Relaxed structures: SnSeN2S

A uniaxial stress strained SnSeN2S along [110]. Positive strain is tensile. Indices refer to the conventional cell of the ordered crystal (I-4m2). The atoms and the rest of the lattice relaxed, so that the only stress is the imposed one.

SnSeN2S (I-4m2), -1% uniaxial strain along [110], relaxed in PBEsol (VASP):
{"group": "F222", "cell": {"a": 4.979, "b": 5.053, "c": 12.215}, "sites": [["N", "8g", 0, 0, 0.3377], ["S", "4a", 0, 0, 0], ["Se", "4b", 0, 0, 0.5], ["Sn", "4c", 0.25, 0.25, 0.25]]}

SnSeN2S (I-4m2), +1% uniaxial strain along [110], relaxed in PBEsol (VASP):
{"group": "F222", "cell": {"a": 5.006, "b": 5.079, "c": 12.168}, "sites": [["N", "8g", 0, 0, 0.3373], ["S", "4a", 0, 0, 0], ["Se", "4b", 0, 0, 0.5], ["Sn", "4d", 0.25, 0.25, 0.75]]}

SnSeN2S (I-4m2), +2% uniaxial strain along [110], relaxed in PBEsol (VASP):
{"group": "F222", "cell": {"a": 4.988, "b": 5.13, "c": 12.149}, "sites": [["N", "8g", 0, 0, 0.337], ["S", "4a", 0, 0, 0], ["Se", "4b", 0, 0, 0.5], ["Sn", "4d", 0.25, 0.25, 0.75]]}

SnSeN2S (I-4m2), +2% uniaxial strain along [110], other dimensions held, relaxed in PBEsol (VASP):
{"group": "F222", "cell": {"a": 5.029, "b": 5.13, "c": 12.188}, "sites": [["N", "8g", 0, 0, 0.337], ["S", "4a", 0, 0, 0], ["Se", "4b", 0, 0, 0.5], ["Sn", "4d", 0.25, 0.25, 0.75]]}
